Relaxed structures from a DFT study of AlH(N(CH3)3) adsorbed on Al-terminated θ-CuAl2(001)

They can include metastable forms and reference structures, such as a clean host or a free molecule. Learned potentials proposed many of the starting structures, and made any amorphous part.

A slab (Al65C3Cu24H10N), relaxed in rev-vdW-DF2 with the first 48 atoms held:
103
Lattice="12.0884 0 0 0 12.0884 0 0 0 25" pbc="T T F"
Al 3.979 0.957 6
Al 10.023 0.957 6
Al 0.957 2.065 6
Al 7.001 2.065 6
Al 5.088 3.979 6
Al 11.132 3.979 6
Al 2.065 5.088 6
Al 8.11 5.088 6
Al 3.979 7.001 6
Al 10.023 7.001 6
Al 0.957 8.11 6
Al 7.001 8.11 6
Al 5.088 10.023 6
Al 11.132 10.023 6
Al 2.065 11.132 6
Al 8.11 11.132 6
Cu 0 0 7.218
Cu 6.044 0 7.218
Cu 3.022 3.022 7.218
Cu 9.066 3.022 7.218
Cu 0 6.044 7.218
Cu 6.044 6.044 7.218
Cu 3.022 9.066 7.218
Cu 9.066 9.066 7.218
Al 2.065 0.957 8.435
Al 8.11 0.957 8.435
Al 5.088 2.065 8.435
Al 11.132 2.065 8.435
Al 0.957 3.979 8.435
Al 7.001 3.979 8.435
Al 3.979 5.088 8.435
Al 10.023 5.088 8.435
Al 2.065 7.001 8.435
Al 8.11 7.001 8.435
Al 5.088 8.11 8.435
Al 11.132 8.11 8.435
Al 0.957 10.023 8.435
Al 7.001 10.023 8.435
Al 3.979 11.132 8.435
Al 10.023 11.132 8.435
Cu 0 0 9.653
Cu 6.044 0 9.653
Cu 3.022 3.022 9.653
Cu 9.066 3.022 9.653
Cu 0 6.044 9.653
Cu 6.044 6.044 9.653
Cu 3.022 9.066 9.653
Cu 9.066 9.066 9.653
Al 3.962 0.94 10.799
Al 10.006 0.946 10.826
Al 0.954 2.088 10.811
Al 6.983 2.077 10.823
Al 5.082 3.981 10.83
Al 11.144 3.985 10.828
Al 2.081 5.104 10.787
Al 8.112 5.106 10.823
Al 3.978 7.007 10.844
Al 10.011 7.009 10.826
Al 6.974 8.124 10.789
Al 11.144 10.027 10.804
Al 8.104 11.128 10.832
Al 0.947 8.129 10.852
Al 5.053 9.996 10.881
Al 2.068 11.119 10.865
Cu 0.002 0.043 12.126
Cu 3.024 3.028 12.112
Cu 9.064 3.029 12.134
Cu 6.024 6.049 12.132
Cu 12.07 6.089 12.143
Cu 2.97 9.029 12.08
Cu 9.042 9.077 12.116
Cu 6.042 12.065 12.139
Al 2.133 0.934 13.065
Al 8.166 0.9 13.098
Al 5.09 2.06 13.12
Al 11.206 2.176 13.086
Al 6.944 3.927 13.1
Al 0.989 4.035 13.135
Al 3.906 5.136 13.089
Al 9.947 5.161 13.095
Al 8.082 7.019 13.124
Al 11.17 8.246 13.067
Al 6.893 9.887 13.059
Al 10.035 11.137 13.133
Al 2.023 6.957 13.254
Al 0.945 10.169 13.298
Al 3.996 11.145 13.274
Al 5.004 8.004 13.353
Al 2.968 9.093 14.692
H 1.911 7.673 14.856
N 3.027 9.143 16.812
H 4.965 9.988 16.828
H 3.631 11.171 16.828
H 4.484 7.613 16.901
H 1.329 10.4 16.922
H 2.793 7.048 16.985
H 0.977 8.652 16.979
C 3.967 10.207 17.233
C 3.49 7.83 17.316
C 1.667 9.434 17.322
H 4.014 10.258 18.334
H 3.54 7.84 18.418
H 1.672 9.468 18.425

A slab (Al65C3Cu24H10N), relaxed in rev-vdW-DF2 with the first 48 atoms held:
103
Lattice="12.0884 0 0 0 12.0884 0 0 0 25" pbc="T T F"
Al 3.979 0.957 6
Al 10.023 0.957 6
Al 0.957 2.065 6
Al 7.001 2.065 6
Al 5.088 3.979 6
Al 11.132 3.979 6
Al 2.065 5.088 6
Al 8.11 5.088 6
Al 3.979 7.001 6
Al 10.023 7.001 6
Al 0.957 8.11 6
Al 7.001 8.11 6
Al 5.088 10.023 6
Al 11.132 10.023 6
Al 2.065 11.132 6
Al 8.11 11.132 6
Cu 0 0 7.218
Cu 6.044 0 7.218
Cu 3.022 3.022 7.218
Cu 9.066 3.022 7.218
Cu 0 6.044 7.218
Cu 6.044 6.044 7.218
Cu 3.022 9.066 7.218
Cu 9.066 9.066 7.218
Al 2.065 0.957 8.435
Al 8.11 0.957 8.435
Al 5.088 2.065 8.435
Al 11.132 2.065 8.435
Al 0.957 3.979 8.435
Al 7.001 3.979 8.435
Al 3.979 5.088 8.435
Al 10.023 5.088 8.435
Al 2.065 7.001 8.435
Al 8.11 7.001 8.435
Al 5.088 8.11 8.435
Al 11.132 8.11 8.435
Al 0.957 10.023 8.435
Al 7.001 10.023 8.435
Al 3.979 11.132 8.435
Al 10.023 11.132 8.435
Cu 0 0 9.653
Cu 6.044 0 9.653
Cu 3.022 3.022 9.653
Cu 9.066 3.022 9.653
Cu 0 6.044 9.653
Cu 6.044 6.044 9.653
Cu 3.022 9.066 9.653
Cu 9.066 9.066 9.653
Al 9.974 0.916 10.807
Al 3.97 0.951 10.832
Al 0.936 2.087 10.816
Al 6.988 2.083 10.796
Al 5.11 3.981 10.799
Al 11.136 3.974 10.828
Al 2.105 5.137 10.807
Al 8.118 5.107 10.817
Al 10.003 6.992 10.817
Al 0.939 8.123 10.796
Al 11.13 10 10.799
Al 2.071 11.141 10.832
Al 4.023 7.054 10.851
Al 6.985 8.125 10.915
Al 5.112 9.999 10.866
Al 8.057 11.087 10.851
Cu 6.029 0.018 12.128
Cu 12.077 0.002 12.115
Cu 3.02 3.033 12.115
Cu 9.075 3.034 12.111
Cu 12.076 6.035 12.111
Cu 6.049 6.084 12.144
Cu 3.004 9.082 12.128
Cu 9.027 9.06 12.144
Al 2.066 0.956 13.117
Al 8.128 1.031 13.11
Al 11.164 2.097 13.099
Al 5.142 2.159 13.092
Al 0.925 3.947 13.099
Al 7.026 4.013 13.143
Al 3.938 5.071 13.089
Al 9.97 5.14 13.097
Al 1.989 6.985 13.111
Al 11.099 8.085 13.143
Al 0.863 9.97 13.092
Al 3.913 11.197 13.097
Al 10.041 11.169 13.09
Al 8.134 6.974 13.27
Al 4.566 7.705 13.483
Al 7.407 10.541 13.482
Al 6.428 8.682 14.898
H 7.641 7.463 14.952
H 4.301 9.636 16.785
H 5.598 10.865 16.783
N 6.266 8.862 16.948
H 4.855 7.29 17.077
H 7.91 10.189 17.06
C 5.264 9.92 17.232
H 6.557 6.792 17.285
H 8.319 8.464 17.276
C 5.818 7.569 17.524
C 7.583 9.244 17.514
H 5.144 10.048 18.321
H 5.713 7.656 18.619
H 7.508 9.361 18.609

A slab (Al65C3Cu24H10N), relaxed in rev-vdW-DF2 with the first 48 atoms held:
103
Lattice="12.0884 0 0 0 12.0884 0 0 0 25" pbc="T T F"
Al 3.979 0.957 6
Al 10.023 0.957 6
Al 0.957 2.065 6
Al 7.001 2.065 6
Al 5.088 3.979 6
Al 11.132 3.979 6
Al 2.065 5.088 6
Al 8.11 5.088 6
Al 3.979 7.001 6
Al 10.023 7.001 6
Al 0.957 8.11 6
Al 7.001 8.11 6
Al 5.088 10.023 6
Al 11.132 10.023 6
Al 2.065 11.132 6
Al 8.11 11.132 6
Cu 0 0 7.218
Cu 6.044 0 7.218
Cu 3.022 3.022 7.218
Cu 9.066 3.022 7.218
Cu 0 6.044 7.218
Cu 6.044 6.044 7.218
Cu 3.022 9.066 7.218
Cu 9.066 9.066 7.218
Al 2.065 0.957 8.435
Al 8.11 0.957 8.435
Al 5.088 2.065 8.435
Al 11.132 2.065 8.435
Al 0.957 3.979 8.435
Al 7.001 3.979 8.435
Al 3.979 5.088 8.435
Al 10.023 5.088 8.435
Al 2.065 7.001 8.435
Al 8.11 7.001 8.435
Al 5.088 8.11 8.435
Al 11.132 8.11 8.435
Al 0.957 10.023 8.435
Al 7.001 10.023 8.435
Al 3.979 11.132 8.435
Al 10.023 11.132 8.435
Cu 0 0 9.653
Cu 6.044 0 9.653
Cu 3.022 3.022 9.653
Cu 9.066 3.022 9.653
Cu 0 6.044 9.653
Cu 6.044 6.044 9.653
Cu 3.022 9.066 9.653
Cu 9.066 9.066 9.653
Al 3.962 0.941 10.799
Al 10.007 0.946 10.826
Al 0.954 2.088 10.81
Al 6.983 2.077 10.823
Al 5.083 3.98 10.83
Al 11.144 3.986 10.828
Al 2.081 5.104 10.787
Al 8.113 5.106 10.823
Al 3.977 7.006 10.842
Al 10.013 7.01 10.827
Al 6.976 8.123 10.791
Al 11.146 10.027 10.804
Al 8.106 11.129 10.83
Al 0.949 8.129 10.851
Al 5.055 9.996 10.88
Al 2.068 11.119 10.866
Cu 0.003 0.041 12.127
Cu 3.025 3.03 12.112
Cu 9.064 3.029 12.134
Cu 6.027 6.045 12.129
Cu 12.072 6.089 12.145
Cu 2.972 9.03 12.08
Cu 9.046 9.076 12.116
Cu 6.043 12.065 12.138
Al 2.129 0.941 13.066
Al 8.166 0.9 13.098
Al 5.089 2.058 13.121
Al 11.206 2.174 13.086
Al 6.943 3.924 13.1
Al 0.988 4.033 13.134
Al 3.906 5.138 13.088
Al 9.947 5.161 13.095
Al 8.082 7.019 13.125
Al 11.177 8.251 13.066
Al 6.901 9.894 13.061
Al 10.035 11.136 13.132
Al 2.025 6.96 13.257
Al 5.017 8.005 13.337
Al 0.954 10.173 13.307
Al 3.993 11.154 13.267
Al 2.99 9.093 14.685
H 1.923 7.685 14.863
H 5.165 9.794 16.712
H 4.481 7.471 16.808
N 3.162 9.123 16.799
H 3.942 11.09 16.782
H 2.755 7.056 16.993
H 1.591 10.524 16.995
H 1.088 8.813 17.071
C 4.214 10.098 17.169
C 3.535 7.773 17.28
C 1.861 9.53 17.378
H 4.322 10.14 18.267
H 3.651 7.778 18.378
H 1.924 9.56 18.479

A slab (Al65C3Cu24H10N), relaxed in rev-vdW-DF2 with the first 48 atoms held:
103
Lattice="12.0884 0 0 0 12.0884 0 0 0 25" pbc="T T F"
Al 3.979 0.957 6
Al 10.023 0.957 6
Al 0.957 2.065 6
Al 7.001 2.065 6
Al 5.088 3.979 6
Al 11.132 3.979 6
Al 2.065 5.088 6
Al 8.11 5.088 6
Al 3.979 7.001 6
Al 10.023 7.001 6
Al 0.957 8.11 6
Al 7.001 8.11 6
Al 5.088 10.023 6
Al 11.132 10.023 6
Al 2.065 11.132 6
Al 8.11 11.132 6
Cu 0 0 7.218
Cu 6.044 0 7.218
Cu 3.022 3.022 7.218
Cu 9.066 3.022 7.218
Cu 0 6.044 7.218
Cu 6.044 6.044 7.218
Cu 3.022 9.066 7.218
Cu 9.066 9.066 7.218
Al 2.065 0.957 8.435
Al 8.11 0.957 8.435
Al 5.088 2.065 8.435
Al 11.132 2.065 8.435
Al 0.957 3.979 8.435
Al 7.001 3.979 8.435
Al 3.979 5.088 8.435
Al 10.023 5.088 8.435
Al 2.065 7.001 8.435
Al 8.11 7.001 8.435
Al 5.088 8.11 8.435
Al 11.132 8.11 8.435
Al 0.957 10.023 8.435
Al 7.001 10.023 8.435
Al 3.979 11.132 8.435
Al 10.023 11.132 8.435
Cu 0 0 9.653
Cu 6.044 0 9.653
Cu 3.022 3.022 9.653
Cu 9.066 3.022 9.653
Cu 0 6.044 9.653
Cu 6.044 6.044 9.653
Cu 3.022 9.066 9.653
Cu 9.066 9.066 9.653
Al 3.986 0.944 10.828
Al 10.028 0.945 10.805
Al 0.946 2.082 10.826
Al 7.009 2.077 10.825
Al 5.106 3.977 10.823
Al 11.129 3.983 10.831
Al 2.079 5.106 10.822
Al 8.125 5.114 10.789
Al 3.983 7.006 10.831
Al 0.94 8.126 10.799
Al 7.008 8.111 10.844
Al 5.105 10.007 10.787
Al 2.089 11.134 10.811
Al 9.996 7.035 10.88
Al 11.119 10.021 10.865
Al 8.13 11.142 10.852
Cu 6.09 0.017 12.143
Cu 3.03 3.025 12.134
Cu 9.077 3.047 12.115
Cu 12.067 6.044 12.138
Cu 6.052 6.065 12.133
Cu 3.028 9.064 12.113
Cu 9.03 9.119 12.08
Cu 0.044 12.086 12.126
Al 2.177 0.882 13.086
Al 8.244 0.921 13.067
Al 5.161 2.141 13.095
Al 11.135 2.052 13.134
Al 0.9 3.92 13.097
Al 7.018 4.006 13.123
Al 3.929 5.146 13.1
Al 9.889 5.194 13.059
Al 2.06 6.997 13.119
Al 5.138 8.184 13.088
Al 0.933 9.954 13.064
Al 4.035 11.099 13.135
Al 11.145 8.087 13.271
Al 6.96 10.065 13.256
Al 10.171 11.148 13.297
Al 8.014 7.088 13.353
Al 9.105 9.132 14.692
H 7.665 10.161 14.863
H 10.268 7.289 16.835
H 11.273 8.762 16.82
N 9.186 9.107 16.813
H 7.853 7.471 16.936
H 10.222 10.949 16.891
H 7.079 9.078 16.992
H 8.445 11.081 16.974
C 10.361 8.309 17.232
C 7.943 8.492 17.332
C 9.313 10.496 17.309
H 10.424 8.277 18.334
H 7.962 8.464 18.435
H 9.364 10.506 18.411

A slab (Al65C3Cu24H10N), relaxed in rev-vdW-DF2 with the first 48 atoms held:
103
Lattice="12.0884 0 0 0 12.0884 0 0 0 25" pbc="T T F"
Al 3.979 0.957 6
Al 10.023 0.957 6
Al 0.957 2.065 6
Al 7.001 2.065 6
Al 5.088 3.979 6
Al 11.132 3.979 6
Al 2.065 5.088 6
Al 8.11 5.088 6
Al 3.979 7.001 6
Al 10.023 7.001 6
Al 0.957 8.11 6
Al 7.001 8.11 6
Al 5.088 10.023 6
Al 11.132 10.023 6
Al 2.065 11.132 6
Al 8.11 11.132 6
Cu 0 0 7.218
Cu 6.044 0 7.218
Cu 3.022 3.022 7.218
Cu 9.066 3.022 7.218
Cu 0 6.044 7.218
Cu 6.044 6.044 7.218
Cu 3.022 9.066 7.218
Cu 9.066 9.066 7.218
Al 2.065 0.957 8.435
Al 8.11 0.957 8.435
Al 5.088 2.065 8.435
Al 11.132 2.065 8.435
Al 0.957 3.979 8.435
Al 7.001 3.979 8.435
Al 3.979 5.088 8.435
Al 10.023 5.088 8.435
Al 2.065 7.001 8.435
Al 8.11 7.001 8.435
Al 5.088 8.11 8.435
Al 11.132 8.11 8.435
Al 0.957 10.023 8.435
Al 7.001 10.023 8.435
Al 3.979 11.132 8.435
Al 10.023 11.132 8.435
Cu 0 0 9.653
Cu 6.044 0 9.653
Cu 3.022 3.022 9.653
Cu 9.066 3.022 9.653
Cu 0 6.044 9.653
Cu 6.044 6.044 9.653
Cu 3.022 9.066 9.653
Cu 9.066 9.066 9.653
Al 3.974 0.952 10.828
Al 10 0.959 10.799
Al 0.917 2.114 10.807
Al 6.993 2.086 10.817
Al 5.108 3.97 10.817
Al 11.088 4.031 10.85
Al 2.084 5.101 10.796
Al 3.981 6.978 10.799
Al 0.952 8.119 10.832
Al 7.053 8.066 10.85
Al 5.136 9.983 10.807
Al 11.141 10.018 10.832
Al 2.086 11.152 10.816
Al 8.123 11.15 10.796
Al 8.125 5.103 10.914
Al 9.999 6.977 10.866
Cu 0.002 0.011 12.115
Cu 6.035 0.012 12.111
Cu 3.034 3.013 12.111
Cu 9.061 3.061 12.144
Cu 6.083 6.038 12.143
Cu 0.018 6.06 12.128
Cu 3.033 9.068 12.115
Cu 9.082 9.085 12.128
Al 2.097 0.924 13.099
Al 8.085 0.99 13.143
Al 11.171 2.048 13.09
Al 5.141 2.119 13.096
Al 1.032 3.961 13.11
Al 4.011 5.063 13.143
Al 2.159 6.948 13.092
Al 5.069 8.149 13.091
Al 11.198 8.176 13.095
Al 0.958 10.024 13.118
Al 6.982 10.098 13.11
Al 3.947 11.163 13.099
Al 9.969 11.225 13.092
Al 6.976 3.954 13.271
Al 10.543 4.682 13.48
Al 7.702 7.52 13.479
Al 8.684 5.663 14.894
H 7.471 4.446 14.957
H 10.846 6.617 16.734
H 9.561 7.859 16.735
N 8.877 5.865 16.94
H 10.276 4.283 17.068
H 7.248 7.21 17.06
C 9.894 6.917 17.192
H 8.573 3.803 17.309
H 6.826 5.492 17.309
C 9.322 4.577 17.526
C 7.573 6.268 17.522
H 10.032 7.059 18.277
H 9.445 4.677 18.618
H 7.668 6.401 18.614
